Relaxed structures from a DFT study of AlHMe2 adsorbed on amorphous Al2O3 with 7.2 OH per nm²

They can include metastable forms and reference structures, such as a clean host or a free molecule. Learned potentials proposed many of the starting structures, and made any amorphous part.

A slab (Al37C2H21O61), relaxed in r2SCAN+rVV10 with the first 52 atoms held:
121
Lattice="10.3634 0 0 -0.0736 10.699 0 0 0 33" pbc="T T F"
H 0.559 4.656 5
H 9.607 0.713 5.199
H 5.632 10.403 5.731
O 0.467 5.129 5.829
O 9.748 10.666 5.761
H 9.216 6.821 6.071
O 5.081 10.394 6.52
H 5.85 3.325 6.611
H 1.074 0.032 6.696
O 8.667 6.339 6.703
O 9.895 2.857 6.856
O 7.309 9.059 6.923
O 7.394 1.112 7.008
O 5.21 2.731 7.013
O 2.407 3.369 7.13
Al 9.449 4.684 7.081
Al 1.776 5.05 7.104
O 2.843 6.349 7.106
Al 8.641 10.293 7.097
O 1.708 0.529 7.281
Al 1.059 2.227 7.485
Al 5.694 1.061 7.626
O 7.882 4.029 7.639
O 9.609 8.793 7.656
Al 5.698 9.097 7.78
Al 8.473 2.212 7.85
Al 8.071 7.673 7.858
O 3.776 9.044 8.201
Al 3.864 3.176 8.336
O 0.419 4.942 8.326
O 9.387 0.712 8.424
Al 3.141 7.388 8.432
O 4.031 1.361 8.509
O 6.329 7.542 8.528
Al 2.936 10.63 8.5
O 5.972 10.427 8.972
Al 6.879 4.149 9.114
O 0.801 2.328 9.245
O 5.134 4.168 9.174
Al 10.305 8.272 9.16
O 1.593 7.613 9.329
O 9.011 7.104 9.36
O 7.605 2.534 9.503
O 2.728 4.054 9.619
Al 0.226 0.58 9.739
O 4.096 6.629 9.674
Al 0.954 4.024 9.782
O 1.936 10.629 9.955
O 7.274 5.504 10.122
Al 5.875 6.843 10.183
O 9.971 9.604 10.252
Al 4.009 4.947 10.604
Al 5.889 10.12 10.636
Al 8.892 5.937 10.703
O 10.067 4.566 10.956
Al 8.027 1.81 11.098
Al 1.986 7.281 11.078
O 9.743 1.296 11.228
O 6.37 8.45 11.187
O 4.386 10.549 11.471
O 6.876 0.555 11.582
O 2.469 5.653 11.562
O 5.234 5.973 11.62
O 0.277 7.439 11.677
Al 2.554 10.405 11.684
O 4.482 3.606 11.813
Al 10.099 9.151 11.902
O 2.759 8.524 12.057
O 2.291 1.471 12.217
O 7.613 3.099 12.211
O 8.618 5.935 12.514
O 0.909 10.226 12.531
Al 0.427 1.21 12.774
Al 3.489 2.543 12.793
Al 6.001 3.35 12.799
Al 9.696 4.376 12.822
Al 7.063 8.517 12.865
Al 5.341 0.243 13.014
O 8.812 8.626 12.954
O 0.148 2.892 13.346
Al 2.249 5.409 13.29
Al 5.128 6.159 13.323
O 5.053 1.918 13.495
Al 9.95 7.068 13.467
O 0.552 5.537 13.564
O 2.568 3.724 13.792
O 6.487 7.157 13.797
O 6.577 9.984 13.782
O 3.817 10.064 13.843
O 9.38 0.816 13.947
H 1.633 3.342 13.87
O 6.03 4.73 13.929
O 3.485 6.56 13.88
Al 2.847 8.369 13.927
Al 7.637 5.657 14.101
O 0.986 8.063 14.188
O 8.635 4.187 14.383
Al 9.145 2.504 14.643
Al 7.979 10.64 14.684
H 1.627 1.049 14.758
H 3.737 10.245 14.795
O 8.843 6.779 14.945
H 0.797 8.509 15.023
O 7.589 1.611 15.288
H 8.538 7.626 15.34
O 3.091 8.66 15.657
H 6.864 1.933 15.823
O 8.33 9.392 15.829
O 10.185 2.504 16.133
Al 1.307 1.366 16.338
H 2.929 7.98 16.309
H 10.295 3.37 16.537
H 8.941 9.577 16.547
H 2.949 3.379 16.58
H 0.558 9.569 16.812
H 3.647 1.911 17.241
C 2.713 2.479 17.157
C 0.633 10.497 17.389
H 10.037 10.671 17.891
H 2.466 2.799 18.176
H 1.355 10.28 18.183

A slab (Al37C2H21O61), relaxed in r2SCAN+rVV10 with the first 52 atoms held:
121
Lattice="10.3634 0 0 -0.0736 10.699 0 0 0 33" pbc="T T F"
H 0.559 4.656 5
H 9.607 0.713 5.199
H 5.632 10.403 5.731
O 0.467 5.129 5.829
O 9.748 10.666 5.761
H 9.216 6.821 6.071
O 5.081 10.394 6.52
H 5.85 3.325 6.611
H 1.074 0.032 6.696
O 8.667 6.339 6.703
O 9.895 2.857 6.856
O 7.309 9.059 6.923
O 7.394 1.112 7.008
O 5.21 2.731 7.013
O 2.407 3.369 7.13
Al 9.449 4.684 7.081
Al 1.776 5.05 7.104
O 2.843 6.349 7.106
Al 8.641 10.293 7.097
O 1.708 0.529 7.281
Al 1.059 2.227 7.485
Al 5.694 1.061 7.626
O 7.882 4.029 7.639
O 9.609 8.793 7.656
Al 5.698 9.097 7.78
Al 8.473 2.212 7.85
Al 8.071 7.673 7.858
O 3.776 9.044 8.201
Al 3.864 3.176 8.336
O 0.419 4.942 8.326
O 9.387 0.712 8.424
Al 3.141 7.388 8.432
O 4.031 1.361 8.509
O 6.329 7.542 8.528
Al 2.936 10.63 8.5
O 5.972 10.427 8.972
Al 6.879 4.149 9.114
O 0.801 2.328 9.245
O 5.134 4.168 9.174
Al 10.305 8.272 9.16
O 1.593 7.613 9.329
O 9.011 7.104 9.36
O 7.605 2.534 9.503
O 2.728 4.054 9.619
Al 0.226 0.58 9.739
O 4.096 6.629 9.674
Al 0.954 4.024 9.782
O 1.936 10.629 9.955
O 7.274 5.504 10.122
Al 5.875 6.843 10.183
O 9.971 9.604 10.252
Al 4.009 4.947 10.604
Al 5.896 10.136 10.647
Al 8.892 5.932 10.723
O 10.047 4.534 10.951
Al 8.036 1.831 11.095
Al 1.994 7.267 11.07
O 9.743 1.31 11.203
O 6.363 8.45 11.182
O 4.389 10.551 11.505
O 6.877 0.598 11.574
O 2.463 5.638 11.56
O 5.227 5.976 11.614
O 0.275 7.421 11.655
Al 2.559 10.382 11.678
O 4.532 3.581 11.787
Al 10.101 9.129 11.898
O 2.766 8.516 12.047
O 2.292 1.448 12.306
O 7.73 3.104 12.294
O 8.604 5.91 12.535
O 0.914 10.219 12.502
Al 0.402 1.202 12.698
Al 3.53 2.543 12.773
Al 6.053 3.334 12.824
Al 9.579 4.344 12.838
Al 7.056 8.453 12.859
O 8.8 8.637 12.931
Al 5.344 0.215 13.061
Al 2.221 5.393 13.289
Al 5.137 6.12 13.319
O 0.106 2.858 13.382
Al 9.937 7.009 13.413
O 5.068 1.905 13.494
O 0.519 5.462 13.547
O 6.605 9.943 13.75
H 1.629 3.334 13.824
O 2.567 3.7 13.775
O 6.444 7.157 13.849
O 9.486 0.721 13.942
O 6.008 4.699 13.921
O 3.483 6.524 13.87
Al 2.854 8.318 13.918
O 3.862 10 13.906
O 1.009 8.006 14.128
Al 7.522 5.707 14.484
Al 9.162 2.383 14.635
O 8.611 4.163 14.579
Al 8.046 10.545 14.625
O 8.933 6.856 14.896
H 3.869 10.032 14.881
O 7.581 1.516 15.141
H 0.888 8.176 15.072
H 8.695 7.676 15.38
O 3.015 8.578 15.674
H 7.059 1.832 15.888
O 8.397 9.376 15.85
H 7.256 5.537 16.115
O 9.781 2.674 16.287
H 3.191 7.85 16.269
H 0.335 2.885 16.467
Al 8.59 4.282 16.566
H 8.814 9.625 16.675
H 0.381 5.651 16.764
H 6.213 3.202 16.901
C 7.133 3.3 17.493
C 9.924 5.415 17.453
H 9.511 6.371 17.784
H 7.4 2.32 17.904
H 6.826 3.912 18.349
H -0.001 4.93 18.332

A slab (Al37C2H21O61), relaxed in r2SCAN+rVV10 with the first 52 atoms held:
121
Lattice="10.3634 0 0 -0.0736 10.699 0 0 0 33" pbc="T T F"
H 0.559 4.656 5
H 9.607 0.713 5.199
H 5.632 10.403 5.731
O 0.467 5.129 5.829
O 9.748 10.666 5.761
H 9.216 6.821 6.071
O 5.081 10.394 6.52
H 5.85 3.325 6.611
H 1.074 0.032 6.696
O 8.667 6.339 6.703
O 9.895 2.857 6.856
O 7.309 9.059 6.923
O 7.394 1.112 7.008
O 5.21 2.731 7.013
O 2.407 3.369 7.13
Al 9.449 4.684 7.081
Al 1.776 5.05 7.104
O 2.843 6.349 7.106
Al 8.641 10.293 7.097
O 1.708 0.529 7.281
Al 1.059 2.227 7.485
Al 5.694 1.061 7.626
O 7.882 4.029 7.639
O 9.609 8.793 7.656
Al 5.698 9.097 7.78
Al 8.473 2.212 7.85
Al 8.071 7.673 7.858
O 3.776 9.044 8.201
Al 3.864 3.176 8.336
O 0.419 4.942 8.326
O 9.387 0.712 8.424
Al 3.141 7.388 8.432
O 4.031 1.361 8.509
O 6.329 7.542 8.528
Al 2.936 10.63 8.5
O 5.972 10.427 8.972
Al 6.879 4.149 9.114
O 0.801 2.328 9.245
O 5.134 4.168 9.174
Al 10.305 8.272 9.16
O 1.593 7.613 9.329
O 9.011 7.104 9.36
O 7.605 2.534 9.503
O 2.728 4.054 9.619
Al 0.226 0.58 9.739
O 4.096 6.629 9.674
Al 0.954 4.024 9.782
O 1.936 10.629 9.955
O 7.274 5.504 10.122
Al 5.875 6.843 10.183
O 9.971 9.604 10.252
Al 4.009 4.947 10.604
Al 5.884 10.118 10.637
Al 8.893 5.933 10.706
O 10.068 4.558 10.962
Al 8.004 1.812 11.091
Al 1.989 7.279 11.079
O 9.724 1.313 11.204
O 6.364 8.446 11.185
O 4.384 10.55 11.475
O 6.881 0.545 11.579
O 2.466 5.648 11.558
O 5.235 5.968 11.617
O 0.281 7.437 11.68
Al 2.554 10.399 11.706
O 4.478 3.605 11.817
Al 10.099 9.142 11.902
O 2.753 8.523 12.065
O 7.604 3.097 12.204
O 2.275 1.466 12.276
O 8.624 5.935 12.515
O 0.889 10.243 12.529
Al 0.374 1.227 12.712
Al 3.491 2.547 12.805
Al 6.001 3.344 12.809
Al 9.703 4.373 12.834
Al 7.061 8.512 12.862
O 8.81 8.626 12.948
Al 5.332 0.233 13.029
Al 2.252 5.405 13.288
Al 5.133 6.149 13.319
O 0.167 2.885 13.372
O 5.05 1.912 13.493
Al 9.954 7.068 13.475
O 0.556 5.535 13.567
O 2.573 3.726 13.808
O 6.489 7.151 13.791
O 6.577 9.976 13.78
O 3.771 10.075 13.836
H 1.637 3.348 13.89
O 6.033 4.726 13.932
O 3.492 6.547 13.869
Al 2.858 8.354 13.942
O 9.413 0.822 13.956
Al 7.64 5.658 14.102
O 0.99 8.07 14.194
O 8.632 4.182 14.368
Al 9.143 2.501 14.673
Al 8.005 10.618 14.678
H 3.626 10.374 14.752
O 8.848 6.777 14.944
H 2.017 0.836 15.027
H 0.82 8.433 15.074
O 7.577 1.588 15.252
H 8.567 7.628 15.358
O 3.126 8.578 15.668
O 8.399 9.374 15.81
H 6.921 1.861 15.895
C 2.336 1.131 16.036
H 2.963 2.024 15.951
O 10.041 2.615 16.231
H 3.03 7.842 16.272
H 2.944 0.311 16.436
H 9.019 9.677 16.497
H 10.084 3.512 16.576
H 10.179 0.065 17.225
Al 0.748 1.401 17.194
H 1.54 3.276 18.791
C 1.042 2.307 18.913
H 0.115 2.491 19.465
H 1.684 1.72 19.577

A slab (Al37C2H21O61), relaxed in r2SCAN+rVV10 with the first 52 atoms held:
121
Lattice="10.3634 0 0 -0.0736 10.699 0 0 0 33" pbc="T T F"
H 0.559 4.656 5
H 9.607 0.713 5.199
H 5.632 10.403 5.731
O 0.467 5.129 5.829
O 9.748 10.666 5.761
H 9.216 6.821 6.071
O 5.081 10.394 6.52
H 5.85 3.325 6.611
H 1.074 0.032 6.696
O 8.667 6.339 6.703
O 9.895 2.857 6.856
O 7.309 9.059 6.923
O 7.394 1.112 7.008
O 5.21 2.731 7.013
O 2.407 3.369 7.13
Al 9.449 4.684 7.081
Al 1.776 5.05 7.104
O 2.843 6.349 7.106
Al 8.641 10.293 7.097
O 1.708 0.529 7.281
Al 1.059 2.227 7.485
Al 5.694 1.061 7.626
O 7.882 4.029 7.639
O 9.609 8.793 7.656
Al 5.698 9.097 7.78
Al 8.473 2.212 7.85
Al 8.071 7.673 7.858
O 3.776 9.044 8.201
Al 3.864 3.176 8.336
O 0.419 4.942 8.326
O 9.387 0.712 8.424
Al 3.141 7.388 8.432
O 4.031 1.361 8.509
O 6.329 7.542 8.528
Al 2.936 10.63 8.5
O 5.972 10.427 8.972
Al 6.879 4.149 9.114
O 0.801 2.328 9.245
O 5.134 4.168 9.174
Al 10.305 8.272 9.16
O 1.593 7.613 9.329
O 9.011 7.104 9.36
O 7.605 2.534 9.503
O 2.728 4.054 9.619
Al 0.226 0.58 9.739
O 4.096 6.629 9.674
Al 0.954 4.024 9.782
O 1.936 10.629 9.955
O 7.274 5.504 10.122
Al 5.875 6.843 10.183
O 9.971 9.604 10.252
Al 4.009 4.947 10.604
Al 5.899 10.134 10.646
Al 8.89 5.932 10.722
O 10.049 4.54 10.949
Al 8.034 1.832 11.096
Al 1.995 7.269 11.072
O 9.739 1.304 11.203
O 6.368 8.448 11.181
O 4.389 10.551 11.496
O 6.877 0.597 11.575
O 2.464 5.638 11.56
O 5.229 5.977 11.616
O 0.276 7.431 11.662
Al 2.561 10.383 11.68
O 4.527 3.586 11.792
Al 10.099 9.138 11.9
O 2.768 8.516 12.05
O 2.291 1.454 12.3
O 7.724 3.101 12.297
O 8.611 5.917 12.534
O 0.917 10.223 12.501
Al 0.406 1.206 12.695
Al 3.526 2.546 12.776
Al 6.049 3.337 12.823
Al 9.596 4.354 12.836
Al 7.055 8.453 12.859
O 8.799 8.664 12.946
Al 5.337 0.221 13.051
Al 2.231 5.391 13.291
Al 5.141 6.121 13.322
O 0.089 2.858 13.359
Al 9.951 7.012 13.413
O 5.066 1.908 13.493
O 0.53 5.469 13.544
O 6.584 9.941 13.745
O 2.583 3.704 13.791
H 1.658 3.339 13.901
O 6.017 4.699 13.924
O 3.487 6.526 13.867
O 6.449 7.158 13.853
Al 2.859 8.322 13.921
O 3.838 10.026 13.893
O 9.497 0.712 13.951
O 1.013 8.017 14.14
Al 7.528 5.708 14.489
Al 9.156 2.385 14.615
O 8.634 4.174 14.587
Al 8.047 10.531 14.599
O 8.943 6.861 14.891
H 3.837 10.085 14.866
O 7.57 1.506 15.113
H 0.862 8.227 15.072
H 8.724 7.689 15.366
O 3.072 8.584 15.667
H 7.023 1.838 15.833
O 8.452 9.406 15.856
H 7.266 5.54 16.12
O 9.861 2.753 16.212
H 3.094 7.85 16.28
Al 8.665 4.306 16.561
H 7.908 9.322 16.64
H 0.402 5.728 16.787
H 9.961 2.104 16.91
H 6.309 3.198 16.95
C 7.236 3.308 17.532
C 9.936 5.492 17.462
H 9.499 6.443 17.779
H 7.506 2.325 17.937
H 0.007 5.019 18.349
H 6.93 3.913 18.392
